Relaxed structures from a DFT study of a Si dangling bond (backed by two Si and one O) near the interface of Al2O3/SiO2 on Si(001)

They can include metastable forms and reference structures, such as a clean host or a free molecule. Learned potentials proposed many of the starting structures, and made any amorphous part.

A periodic cell (Al84H7O238Si236, charge +1), relaxed in HSE06:
565
Lattice="10.8885 10.8885 0 -10.8885 10.8885 0 -0.3053 0.1939 35.7492" pbc="T T T"
Si -3.816 7.091 0.088
Si -3.803 17.937 0.102
Si 1.045 6.567 0.277
Si 1.08 17.392 0.264
Si -1.652 9.373 0.398
Si -4.3 12.025 0.423
Si 6.588 12.046 0.378
Si -1.077 4.297 0.54
Si 3.617 14.431 0.533
Si -1.05 15.129 0.535
Si 4.315 9.941 0.551
Si -6.605 9.962 0.559
Si 2.006 12.67 0.625
Si -7.292 14.451 0.557
Si -8.92 12.709 0.685
Si -1.7 20.058 0.825
Si -5.424 8.174 1.527
Si 5.482 8.153 1.528
Si 2.684 5.449 1.612
Si -2.728 5.551 1.615
Si -0.006 8.21 1.639
Si 2.709 16.304 1.618
Si -2.716 16.383 1.611
Si -5.453 13.608 1.743
Si 5.455 13.611 1.738
Si 0.129 19.009 1.738
Si 0.142 2.773 1.802
Si -2.752 10.896 1.77
Si 8.163 10.989 1.77
Si 0.161 13.593 1.776
Si 2.874 11.02 2.019
Si -8.015 11.053 2.045
Si -6.774 6.818 2.925
Si 4.111 6.812 2.931
Si -4.05 4.156 2.991
Si 6.814 9.479 3.047
Si -1.306 12.252 3.043
Si -4.063 15.025 3.003
Si -1.271 1.407 3.082
Si -1.359 6.868 3.053
Si -4.11 9.501 3.066
Si 1.375 9.545 3.053
Si -9.473 9.572 3.115
Si 1.421 15.019 3.14
Si -1.372 17.701 3.08
Si 1.416 4.179 3.165
Si 4.24 12.34 3.306
Si -6.65 12.359 3.341
Si -2.679 2.785 4.383
Si -5.426 5.49 4.369
Si -0.006 5.508 4.45
Si -8.095 8.158 4.392
Si -2.707 8.206 4.432
Si 2.774 8.171 4.363
Si 0.027 10.905 4.43
Si -2.672 13.652 4.37
Si -5.426 16.378 4.371
Si -2.692 19.083 4.446
Si -10.858 10.914 4.461
Si -5.352 10.865 4.534
Si 5.555 10.872 4.514
Si -8.107 13.726 4.538
Si 2.794 13.705 4.529
Si 0.019 16.351 4.457
Si -1.336 4.117 5.799
Si -4.065 6.835 5.766
Si 1.407 6.845 5.769
Si -6.77 9.524 5.817
Si 4.122 9.518 5.787
Si -1.336 9.563 5.793
Si -9.487 12.299 5.805
Si -3.978 12.279 5.793
Si 1.396 12.283 5.785
Si 6.914 12.284 5.794
Si -1.344 14.984 5.798
Si -6.739 15.067 5.843
Si 4.151 15.061 5.832
Si -4.07 17.717 5.772
Si 1.409 17.721 5.772
Si -1.332 20.449 5.807
Si -2.704 5.486 7.14
Si 0.048 8.204 7.126
Si -8.133 10.917 7.144
Si 2.764 10.917 7.126
Si -5.369 13.642 7.126
Si 5.517 13.642 7.126
Si -2.7 16.368 7.138
Si 0.05 19.081 7.132
Si 0.039 2.761 7.17
Si 2.755 5.512 7.174
Si -5.401 8.177 7.174
Si 5.482 8.18 7.168
Si -2.654 10.931 7.178
Si 8.23 10.931 7.183
Si 0.046 13.638 7.164
Si 2.759 16.389 7.175
Si -1.296 1.385 8.536
Si -4.053 4.127 8.498
Si 1.407 4.131 8.532
Si -6.781 6.849 8.541
Si -1.312 6.842 8.489
Si 4.106 6.853 8.541
Si -9.483 9.547 8.495
Si 1.411 9.55 8.486
Si -4.029 9.557 8.52
Si 6.854 9.556 8.52
Si -6.746 12.286 8.475
Si -1.295 12.272 8.534
Si 4.14 12.283 8.47
Si -4.053 15.014 8.499
Si 1.406 15.014 8.53
Si -1.314 17.725 8.493
Si -2.672 2.785 9.829
Si -2.669 13.673 9.828
Si -5.434 5.462 9.871
Si 0.044 5.513 9.888
Si -8.141 8.21 9.893
Si -2.649 8.197 9.879
Si 2.746 8.214 9.892
Si -10.828 10.878 9.868
Si -5.433 10.902 9.855
Si 0.067 10.88 9.863
Si 5.453 10.901 9.853
Si -8.075 13.655 9.857
Si 2.813 13.655 9.855
Si -5.434 16.354 9.87
Si 0.045 16.397 9.889
Si -2.651 19.084 9.881
Si -9.418 12.235 11.149
Si 1.469 12.239 11.147
Si -4.062 12.314 11.123
Si 6.825 12.311 11.12
Si -1.329 4.136 11.207
Si -4.059 6.829 11.186
Si -1.33 15.024 11.21
Si -4.061 17.717 11.188
Si 1.399 6.876 11.288
Si -6.784 9.544 11.262
Si -1.25 9.513 11.271
Si 4.102 9.545 11.262
Si -6.78 15.037 11.292
Si 4.108 15.035 11.292
Si 1.4 17.762 11.289
Si -1.252 20.4 11.276
Si 0.13 2.744 12.418
Si -2.675 10.974 12.418
Si 8.211 10.974 12.419
Si 0.13 13.633 12.42
Si -2.733 5.485 12.564
Si -5.412 8.146 12.584
Si 5.473 8.146 12.585
Si -8.149 10.908 12.621
Si 2.738 10.913 12.617
Si -5.363 13.641 12.558
Si 5.524 13.636 12.555
Si -2.734 16.374 12.566
Si 2.73 5.527 12.69
Si 2.73 16.415 12.691
Si 0.09 8.18 12.769
Si 0.094 19.067 12.772
Si -1.275 1.44 13.703
Si -4.019 9.625 13.748
Si 6.866 9.626 13.747
Si -1.277 12.33 13.704
Si 1.296 4.088 13.933
Si -6.761 12.308 13.876
Si 4.127 12.307 13.877
Si 1.295 14.977 13.935
Si -4.014 4.076 13.963
Si -1.383 6.731 14.018
Si -4.017 14.971 13.972
Si -1.38 17.618 14.017
Si -6.721 6.833 14.101
Si 4.163 6.834 14.102
Si -9.422 9.624 14.177
Si 1.459 9.63 14.165
Si -2.216 3.059 15.086
Si -2.5 8.508 15.097
Si -5.474 10.818 15.111
Si 5.411 10.814 15.113
Si -2.218 13.948 15.088
Si -2.498 19.398 15.088
Si -0.545 4.859 15.212
Si -0.323 10.831 15.226
Si 10.569 10.83 15.226
Si -7.965 13.841 15.177
Si 2.924 13.843 15.177
Si -0.545 15.747 15.214
Si 5.258 15.992 15.339
Si -7.682 8.548 15.442
Si 3.192 8.555 15.426
O -1.273 9.524 15.372
Si -5.636 15.998 15.352
O -1.272 20.413 15.365
O -6.496 9.64 15.6
O 4.387 9.636 15.598
O -6.861 14.961 15.593
O 4.029 14.961 15.593
H -4.826 11.425 16.298
H 6.058 11.419 16.302
O -2.593 13.111 16.467
O 8.297 13.115 16.467
H -0.152 5.175 16.613
O -3.164 8.342 16.587
O 7.725 8.344 16.576
O -8.552 13.257 16.582
O 2.334 13.26 16.581
H -0.152 16.065 16.614
O -0.453 0.658 16.695
O -0.452 11.547 16.695
O -5.077 5.359 16.843
O -5.099 16.254 16.862
O -7.95 8.172 17.029
O 2.892 8.192 17.009
Si -1.702 12.223 17.506
Si 9.188 12.227 17.507
Si -2.8 7.824 18.048
O -3.007 17.136 18.047
Si -2.803 18.717 18.038
O -3.004 6.244 18.06
O -7.049 10.403 18.239
O 3.834 10.408 18.234
Si -8.305 13.268 18.169
Si 2.578 13.271 18.169
Si -4.38 5.416 18.286
O -2.57 11.165 18.344
O 8.318 11.173 18.347
Si -4.381 16.312 18.297
Si -7.624 8.902 18.436
Si 3.241 8.91 18.415
O -1.069 2.435 18.514
O -6.736 12.892 18.536
O 4.146 12.897 18.537
O -1.078 13.319 18.517
O -1.308 8.061 18.625
O -1.314 18.949 18.624
O 2.305 14.724 18.849
O 2.313 3.832 18.851
O -9.256 12.18 18.88
O 1.626 12.183 18.879
O -3.949 4.017 18.968
O -3.944 14.912 18.975
O -3.802 8.647 19.146
O 7.081 8.658 19.124
O -9.043 9.025 19.23
O 1.835 9.048 19.23
Si -6.556 11.489 19.312
Si 4.327 11.491 19.308
O -5.214 6.154 19.407
O 5.697 6.16 19.436
O 4.192 8.239 19.477
O -6.676 8.268 19.527
Al -3.281 10.36 19.689
Al 7.602 10.363 19.686
O -5.051 11.125 19.89
O 5.832 11.127 19.885
Al 5.726 7.752 20.04
Si -0.938 2.719 20.071
Al -5.149 7.724 20.06
Si -0.943 13.603 20.074
O 0.104 3.914 20.284
Si 1.719 4.033 20.35
Si -1.206 8.021 20.254
O 0.095 14.8 20.282
Si 1.709 14.922 20.347
Si -1.217 18.913 20.252
Si -3.817 3.799 20.566
O -1.711 9.548 20.619
O 9.167 9.551 20.615
Al -9.35 11.913 20.576
Al 1.536 11.911 20.574
Si -3.818 14.69 20.571
O -2.347 3.095 20.75
O -7.398 11.591 20.744
O 3.484 11.59 20.741
O -0.343 1.331 20.818
Si 1.562 8.779 20.77
O -0.345 12.217 20.82
O -2.352 13.978 20.756
Si 1.556 19.664 20.77
O -1.963 6.801 20.896
O 0.266 7.883 20.862
O -1.972 17.693 20.9
O 0.254 18.779 20.862
O 2.165 5.415 20.955
O -4.985 13.704 21.039
O 5.906 13.702 21.038
O 2.145 16.308 20.951
O 2.146 2.666 21.242
O 2.142 13.557 21.24
O -3.089 11.349 21.291
O 7.797 11.357 21.286
Al -4.646 12.07 21.412
Al 6.237 12.067 21.41
O -9.505 10.271 21.487
O 1.379 10.27 21.493
O -3.734 5.044 21.63
Al -1.401 10.974 21.648
Al 9.483 10.978 21.643
O -3.729 15.926 21.648
O -4.845 7.969 21.749
O 6.02 8.08 21.707
O 2.537 8.156 21.922
O 2.52 19.04 21.931
Al -2.089 5.625 22.157
Al 2.863 6.388 22.172
Al -7.341 12.808 22.232
Al 3.543 12.809 22.23
Al -2.082 16.513 22.159
Al 2.843 17.273 22.173
O 4.485 5.83 22.519
O 4.465 16.715 22.505
O -5.742 12.039 22.784
O 5.139 12.034 22.78
O -1.033 4.525 22.9
O -1.024 15.414 22.899
Al -4.635 5.957 23.038
Al -8.546 9.92 23.056
Al 2.339 9.925 23.059
Al -4.621 16.81 23.073
Al -5.327 8.623 23.246
Al 5.561 8.637 23.238
O 9.996 10.874 23.247
O -0.894 10.875 23.254
O -8.292 11.706 23.377
O 2.592 11.708 23.376
O -6.852 9.532 23.531
O -7.538 14.045 23.546
O 3.35 14.045 23.545
O -2.829 6.439 23.55
O 4.028 9.531 23.566
O -2.823 17.312 23.563
O 2.33 5.832 23.778
O 2.321 16.713 23.78
Al 4.001 4.762 23.933
Al 4.006 15.651 23.922
O -4.498 9.987 24.089
O 6.39 9.998 24.09
O -5.019 15.41 24.079
O 5.872 15.43 24.056
Al -5.967 10.994 24.16
Al 4.923 11.003 24.168
O 0.5 2.459 24.252
O -5.096 7.269 24.294
O 5.81 7.276 24.277
O 0.497 13.348 24.254
Al -0.773 3.738 24.378
Al -0.775 14.626 24.379
Al -0.705 1.151 24.483
O -0.151 7.526 24.473
Al -0.71 12.042 24.489
Al -8.686 13.072 24.519
Al 2.2 13.075 24.517
O -0.149 18.414 24.476
O -9.226 9.425 24.618
O 1.657 9.423 24.616
Al 1.035 6.278 24.841
Al -1.883 7.202 24.792
Al 1.031 17.161 24.844
Al -1.879 18.089 24.801
O -1.927 2.357 24.898
O -1.932 13.249 24.906
O -2.054 8.94 25.036
O -2.052 19.827 25.036
Al -0.141 9.262 25.236
Al -0.138 20.149 25.239
O -0.057 4.964 25.423
O -0.063 15.85 25.43
Al -3.568 9.617 25.544
Al 7.327 9.626 25.538
O 4.09 4.711 25.71
Al -7.75 9.398 25.676
Al 3.148 9.388 25.657
O -11.011 11.039 25.736
O -6.728 10.951 25.745
O -0.123 11.043 25.739
O 4.097 15.607 25.701
O 4.161 10.958 25.752
Al -4.969 15.13 25.813
Al 5.933 15.142 25.789
O -7.135 7.772 25.922
O 3.765 7.764 25.919
Al -5.493 7.193 26.016
Al 5.409 7.202 26.002
O -5.113 13.2 25.986
O 5.78 13.209 25.973
Al -3.261 13.012 26.216
Al 7.634 13.023 26.205
O -8.225 13.064 26.226
O 2.663 13.07 26.223
O -3.198 11.12 26.314
O 7.695 11.128 26.31
O -3.276 3.932 26.363
O -3.289 14.81 26.392
O 1.495 6.55 26.53
O -2.035 6.746 26.518
O 1.489 17.436 26.532
O -2.024 17.631 26.529
O -4.657 8.665 26.63
O 6.245 8.669 26.622
O -4.601 5.848 26.719
O -4.601 16.742 26.711
Al -6.568 12.595 26.828
Al 4.326 12.604 26.819
O -0.149 9.066 27.048
O -0.148 19.952 27.052
Al 0.277 5.35 27.205
Al 3.326 15.584 27.245
Al 0.279 16.232 27.21
Al 3.319 4.693 27.255
Al -2.907 5.383 27.311
O -8.39 9.216 27.332
O 2.503 9.212 27.318
Al -2.914 16.273 27.314
Al 2.64 7.447 27.533
Al -10.718 10.993 27.474
Al 0.174 10.985 27.475
Al 2.642 18.337 27.52
O 1.641 4.22 27.57
O 1.65 15.109 27.571
O -0.059 2.066 27.703
Al -1.29 7.929 27.727
O -0.056 12.957 27.716
Al -1.285 18.817 27.738
O -1.239 4.518 27.82
O -1.239 15.404 27.83
Al 1.662 2.413 27.881
Al 1.666 13.3 27.879
O 3.901 6.198 27.967
O -2.782 12.784 27.957
O 8.105 12.803 27.951
O -6.709 14.203 27.997
O 4.18 14.206 27.99
O 3.909 17.092 27.956
Al -2.767 10.953 28.06
Al 8.117 10.974 28.054
O -9.123 11.466 28.076
O 1.768 11.466 28.074
O -2.707 8.906 28.235
O 8.185 8.899 28.244
Al -1.421 2.862 28.424
Al -4.489 8.762 28.432
Al 6.407 8.761 28.426
O -6.53 11.588 28.416
O 4.365 11.6 28.407
Al -1.429 13.742 28.428
O -0.32 6.619 28.49
Al -7.863 10.354 28.516
Al 3.041 10.356 28.488
O -0.309 17.502 28.511
O -1.112 10.846 28.718
O 9.764 10.853 28.712
O -6.258 9.026 28.897
O 4.645 9.036 28.88
O -4.223 10.707 29.001
O 6.672 10.72 29
O -2.808 5.748 29.341
O -2.815 16.643 29.329
O -4.846 7.138 29.423
O 6.038 7.139 29.421
O 2.321 7.241 29.41
O 2.315 18.13 29.385
O 2.268 2.729 29.693
Al -0.988 5.297 29.659
Al -6.756 6.729 29.679
Al 4.13 6.724 29.686
Si -5.421 11.579 29.712
Si 5.47 11.59 29.705
O 2.274 13.611 29.701
Al -1.023 16.166 29.651
Al -6.844 14.151 29.768
Al 4.046 14.156 29.756
O -1.515 3.545 30.047
O -1.558 14.427 30.051
O 0.813 4.839 30.241
O -8.049 9.895 30.241
O 2.84 9.884 30.2
O -5.528 13.086 30.225
O 5.362 13.096 30.221
O 0.778 15.693 30.21
O 4.118 5.013 30.441
Si -0.941 10.743 30.363
Si 9.953 10.759 30.355
O 4.083 15.901 30.432
Si -3.778 6.47 30.461
Si -6.569 9.233 30.526
Si 4.324 9.24 30.507
Si -3.773 17.375 30.455
O -10.319 11.09 30.646
Al 1.195 17.496 30.614
Al 1.232 6.685 30.719
O -1.205 9.203 30.709
O 0.559 11.059 30.696
O -1.177 20.106 30.718
Si 1.393 3.446 30.945
O 5.149 10.559 30.94
O -1.964 11.792 30.945
Si 1.373 14.313 30.942
O -0.62 6.63 30.997
O -5.737 10.55 30.953
O 8.942 11.807 30.959
O -0.624 17.52 30.997
O -6.547 7.806 31.174
O 4.347 7.819 31.169
O -3.023 7.624 31.294
O -3.014 18.54 31.265
Al -1.436 2.507 31.477
Al 1.705 10.123 31.505
Al -9.206 10.172 31.526
Al -1.471 13.379 31.473
Si -1.474 7.897 31.58
Si -1.465 18.797 31.58
O -4.339 5.603 31.718
O 0.247 13.557 31.735
O -4.294 16.501 31.725
O 0.277 2.689 31.756
O 2.71 3.622 31.942
Si 3.39 5.095 31.99
O 2.25 6.165 32.021
O 1.192 8.451 31.955
O 2.651 14.543 31.966
Si 3.34 16.012 31.975
O 2.204 17.091 31.96
O 1.163 19.451 32.062
O -2.55 2.914 32.678
O 2.584 10.942 32.724
O -2.587 13.763 32.678
O -8.467 11.004 32.813
O 4.474 5.336 33.133
O -1.061 8.048 33.137
O 4.416 16.251 33.122
O -1.103 18.938 33.153
Si -4.878 5.563 33.278
Si -4.827 16.457 33.284
Si 0.509 8.368 33.459
Si 0.452 19.304 33.52
O -4.318 4.268 34.023
O 0.631 9.878 34.022
Si -3.17 3.139 34.093
Si -3.162 14.003 34.111
O -4.246 15.199 34.067
Si 1.997 10.769 34.188
O 0.48 20.772 34.219
O -4.582 6.78 34.327
Si -9.03 10.793 34.28
O -4.531 17.703 34.315
O 1.135 7.354 34.542
O 1.107 18.249 34.558
O -3.912 12.747 34.801
O 7.002 12.732 34.766
O 1.57 12.158 34.89
H -7.265 14.854 34.88
H 3.654 14.862 34.864
H -1.439 10.308 34.985
O -9.443 12.189 34.97
O -1.998 3.618 35.087
O 3.011 9.834 35.053
O -7.962 9.871 35.098
O -1.946 14.456 35.067
O -3.02 8.45 35.567
O -0.349 5.595 35.669
O 7.936 8.436 35.661
O -5.75 11.145 35.712
O 5.176 11.125 35.708
O -0.348 16.461 35.674
